Relaxed surfaces of ZnMg2P2 (I-42d)

Miller indices refer to the conventional cell with roughly a = 6.0 Å, c = 11.6 Å. A slab's termination, or an adsorbate's site, needn't be the most stable one. Unless it was free, the lattice is the bulk crystal's, which may come from another functional.

A (112) slab (16 Mg, 16 P and 8 Zn atoms), relaxed in r2SCAN with the first 20 atoms held:
40
Lattice="7.0606 0 0 0 8.557 0 0 0 26.3873" pbc="T T F"
Mg 3.906 4.279 10.563
Mg 0.375 6.418 10.563
Mg 4.313 0 10.874
Mg 0.783 2.139 10.874
P 5.315 2.287 11.452
P 1.785 8.41 11.452
P 1.607 4.426 11.687
P 5.137 6.27 11.687
Zn 6.343 4.279 12.42
Zn 2.813 6.418 12.42
Mg 1.313 0 13.967
Mg 4.843 2.139 13.967
Mg 1.72 4.279 14.277
Mg 5.25 6.418 14.277
P 6.253 4.131 14.856
P 2.723 6.565 14.856
P 6.075 0.147 15.09
P 2.544 1.992 15.09
Zn 3.75 0 15.824
Zn 0.22 2.139 15.824
Mg 2.878 2.281 7.451
Mg 6.408 8.416 7.451
P 4.362 4.14 7.947
P 0.831 6.556 7.947
Mg 6.833 4.358 7.951
Mg 3.303 6.338 7.951
P 4.069 0.184 8.128
P 0.538 1.955 8.128
Zn 5.308 2.143 9.112
Zn 1.777 8.553 9.112
Mg 5.499 4.16 17.407
Mg 1.969 6.536 17.407
Mg 6.042 0.027 17.802
Mg 2.511 2.113 17.802
P 7.03 2.278 18.194
P 3.5 8.419 18.194
P 3.205 4.47 18.479
P 6.735 6.226 18.479
Zn 0.919 4.314 18.83
Zn 4.45 6.383 18.83

A (111) slab (24 Mg, 24 P and 12 Zn atoms), relaxed in r2SCAN with the first 23 atoms held:
60
Lattice="8.557 0 0 -4.2785 12.0204 0 0 0 26.406" pbc="T T F"
Zn 6.418 0.34 11.249
Mg 4.279 6.111 11.158
Mg 0 6.589 11.341
P -2.287 7.715 11.612
P 2.287 7.61 11.887
Mg 2.139 2.725 12.158
Zn 4.279 8.975 12.249
Mg 6.418 3.204 12.34
P 0.147 4.329 12.611
P 4.131 4.224 12.886
Zn 2.139 5.589 13.249
Mg 0 11.36 13.157
Mg 4.279 11.838 13.34
P 6.27 0.943 13.611
P 2.287 0.838 13.886
Zn 4.279 2.203 14.248
Mg -2.139 7.974 14.157
Mg 2.139 8.452 14.339
P 4.426 9.578 14.61
P -0.147 9.473 14.886
Mg 0 4.588 15.157
Zn -2.139 10.838 15.248
Mg 4.279 5.067 15.339
Mg 0.112 7.717 7.428
P 1.943 9.331 7.5
Mg 4.196 8.394 7.706
P -1.963 9.153 7.802
Zn 0.043 10.305 8.371
Mg 6.24 4.387 8.493
P 4.397 5.984 8.512
Mg 2.219 4.886 8.733
P -0.185 5.663 8.807
Zn -2.127 7.236 9.275
Mg 0.144 0.893 9.371
P 1.986 2.519 9.496
Mg 4.186 1.528 9.831
P 6.601 2.291 9.756
Mg 2.112 9.466 10.095
Zn 0.009 3.721 10.324
Mg -2.146 9.957 10.329
P 0.102 11.169 10.55
P 4.103 10.956 10.817
P 1.982 6.161 15.527
P -1.998 6.093 15.967
Mg 6.28 1.116 16.265
Zn 0.042 7.49 16.297
Mg 2.162 1.649 16.427
P 4.384 2.828 16.571
P -0.176 2.65 16.869
Zn 6.438 3.885 16.893
Mg 4.266 9.751 17.24
Mg -0.02 10.304 17.462
P -2.304 11.375 17.578
Zn -0.047 0.511 17.871
Mg 2.245 6.55 18.01
P 2.258 11.328 18.016
Mg -2.202 7.375 18.266
P 0.202 7.944 18.632
P 4.074 7.837 18.963
Zn 2.211 9.209 18.977

A (102) slab (20 Mg, 20 P and 10 Zn atoms), relaxed in r2SCAN:
50
Lattice="6.0507 0 0 0 16.5115 0 0 0 22.9281" pbc="T T F"
P 4.607 1.64 7.093
P 4.817 5.506 7.219
P 4.324 13.854 7.249
Mg 3.357 11.642 7.336
P 4.39 9.383 7.432
Zn 5.895 3.447 7.58
Mg 3.062 7.237 7.557
Zn 5.812 7.566 7.678
Mg 3.387 16.096 7.665
Mg 3.207 3.534 7.858
Mg 6.035 13.59 9.047
Mg 6.017 1.145 9.166
P 1.677 11.597 9.311
Zn 3.05 13.71 9.256
P 1.315 3.4 9.442
P 1.387 7.611 9.362
Zn 2.96 9.524 9.403
Mg 5.946 9.797 9.547
P 1.535 15.643 9.477
Mg 5.955 5.532 9.652
P 4.531 13.702 11.265
Mg 3.028 3.025 11.368
Mg 2.992 7.127 11.39
Zn 0.001 15.614 11.359
P 4.761 1.144 11.464
P 4.26 9.399 11.464
Mg 2.992 11.671 11.538
Zn 0.001 3.185 11.569
Mg 3.028 15.774 11.56
P 4.531 5.097 11.663
Mg 5.955 13.267 13.276
Mg 5.946 9.001 13.381
P 1.535 3.156 13.451
Zn 2.96 9.274 13.526
P 1.315 15.399 13.486
P 1.677 7.201 13.617
P 1.387 11.187 13.566
Zn 3.05 5.089 13.672
Mg 6.017 1.142 13.763
Mg 6.035 5.208 13.881
Mg 3.207 15.265 15.07
Zn 5.812 11.233 15.25
Mg 3.387 2.703 15.263
Zn 5.895 15.352 15.348
Mg 3.062 11.561 15.371
P 4.39 9.416 15.496
Mg 3.357 7.156 15.592
P 4.324 4.945 15.679
P 4.817 13.292 15.709
P 4.607 0.647 15.835
